Relaxed structures: Fm-3m PbF2(111) on Fm-3m Cs2TeCl6(111)

3 cells of PbF2(111) on 1 of Cs2TeCl6(111), with [11-2] along [10-1]; the film is strained by +1.7% and +1.7% in the plane and −1.8% along its normal. The learned potential PET-MAD placed the film on the substrate, for up to three pairs of terminations. DFT then relaxed up to 6 Å on each side of the interface, with the rest of the substrate held and the rest of the film rigid, and the same atoms of each slab alone.

The interface (24 Cl, 8 Cs, 36 F, 18 Pb and 4 Te atoms), relaxed in r2SCAN+rVV10:
90
Lattice="7.3418 0 0 -3.6709 6.3582 0 0 0 56" pbc="T T F"
Cl 1.823 1.06 7.205
Cl 5.518 1.053 7.209
Cl 3.67 4.254 7.198
Cs 0.005 4.24 7.278
Te 0.003 0.001 8.641
Cl 0.001 2.074 10.149
Cl -1.871 5.323 10.149
Cl 1.874 5.322 10.149
Cs 3.676 2.125 10.219
Cs 0 0 13.203
Cl 3.671 0.037 13.229
Cl 1.868 3.161 13.229
Cl 5.474 3.161 13.229
Te 3.671 2.119 14.702
Cl 1.868 1.078 16.174
Cl 5.474 1.078 16.174
Cs 0 4.239 16.2
Cl 3.671 4.202 16.174
Cs 3.671 2.119 19.198
Cl 0 2.157 19.224
Cl -1.803 5.28 19.224
Cl 1.803 5.28 19.224
Te 0 4.239 20.696
Cs 0 0 22.195
Cl -1.803 3.198 22.169
Cl 1.803 3.198 22.169
Cl 0 6.321 22.169
Cl 1.776 1.026 25.239
Cl 5.57 1.03 25.237
Cs 0.003 4.242 25.206
Cl 3.671 4.315 25.239
Te 0.001 0.006 26.783
Cs 3.672 2.126 27.979
Cl 0.012 2.124 28.209
Cl -1.844 5.297 28.213
Cl 1.833 5.317 28.209
F 3.667 2.156 30.792
F -0.005 4.273 31.002
F -0.007 0.034 31.107
Pb -1.184 2.156 31.528
Pb 2.416 4.311 31.527
Pb -1.253 6.35 31.53
F 4.866 0.042 32.387
F 1.237 2.172 32.387
F -2.441 4.249 32.388
F 2.429 0.019 33.935
F -1.208 2.146 33.932
F 2.439 4.292 33.934
Pb 4.891 0.035 34.822
Pb 1.22 2.152 34.822
Pb -2.455 4.271 34.823
F -0.006 0.033 35.632
F 3.665 2.152 35.632
F -0.006 4.272 35.632
F 4.889 0.032 37.354
F 1.218 2.152 37.354
F -2.453 4.271 37.354
Pb -0.004 0.032 38.167
Pb 3.667 2.151 38.167
Pb -0.004 4.271 38.167
F 2.441 0.033 38.974
F -1.23 2.152 38.974
F 2.441 4.272 38.974
F -0.006 0.032 40.697
F 3.665 2.152 40.697
F -0.006 4.271 40.697
Pb 2.444 0.032 41.509
Pb -1.227 2.151 41.509
Pb 2.443 4.271 41.509
F 4.889 0.033 42.316
F 1.218 2.152 42.316
F -2.453 4.272 42.316
F 2.442 0.032 44.039
F -1.229 2.152 44.039
F 2.442 4.271 44.039
Pb 4.886 0.033 44.872
Pb 1.215 2.152 44.872
Pb -2.456 4.272 44.872
F -0.008 0.03 45.774
F 3.663 2.15 45.774
F -0.008 4.269 45.774
F 4.888 0.033 47.298
F 1.217 2.152 47.298
F -2.454 4.272 47.298
Pb -0.013 0.029 48.191
Pb 3.658 2.149 48.191
Pb -0.013 4.268 48.191
F 2.44 0.035 48.757
F -1.231 2.154 48.757
F 2.44 4.273 48.757

The strained slab of Fm-3m PbF2(111) alone (36 F and 18 Pb atoms), relaxed in r2SCAN+rVV10:
54
Lattice="7.3418 0 0 -3.6709 6.3582 0 0 0 32" pbc="T T F"
F -0.005 0.036 7.125
F 3.666 2.156 7.126
F -0.005 4.275 7.127
Pb 2.44 0.034 7.679
Pb -1.231 2.153 7.68
Pb 2.44 4.273 7.679
F 4.89 0.036 8.553
F 1.22 2.156 8.554
F -2.452 4.275 8.553
F 2.442 0.034 10.079
F -1.229 2.154 10.079
F 2.442 4.273 10.078
Pb 4.889 0.034 10.977
Pb 1.218 2.154 10.977
Pb -2.453 4.273 10.977
F -0.004 0.034 11.798
F 3.667 2.153 11.798
F -0.004 4.273 11.798
F 4.89 0.033 13.52
F 1.219 2.153 13.52
F -2.451 4.272 13.52
Pb -0.002 0.033 14.333
Pb 3.669 2.152 14.333
Pb -0.002 4.271 14.333
F 2.443 0.034 15.14
F -1.228 2.153 15.14
F 2.443 4.273 15.14
F -0.004 0.033 16.863
F 3.667 2.153 16.863
F -0.004 4.272 16.863
Pb 2.445 0.033 17.675
Pb -1.226 2.152 17.675
Pb 2.445 4.271 17.675
F 4.89 0.034 18.482
F 1.219 2.153 18.482
F -2.452 4.273 18.482
F 2.443 0.033 20.205
F -1.228 2.153 20.205
F 2.443 4.272 20.205
Pb 4.887 0.034 21.038
Pb 1.217 2.153 21.038
Pb -2.454 4.273 21.038
F -0.006 0.031 21.94
F 3.665 2.151 21.94
F -0.006 4.27 21.94
F 4.89 0.034 23.464
F 1.219 2.153 23.464
F -2.452 4.273 23.464
Pb -0.012 0.03 24.357
Pb 3.659 2.15 24.357
Pb -0.012 4.269 24.357
F 2.442 0.035 24.923
F -1.229 2.155 24.923
F 2.442 4.274 24.923
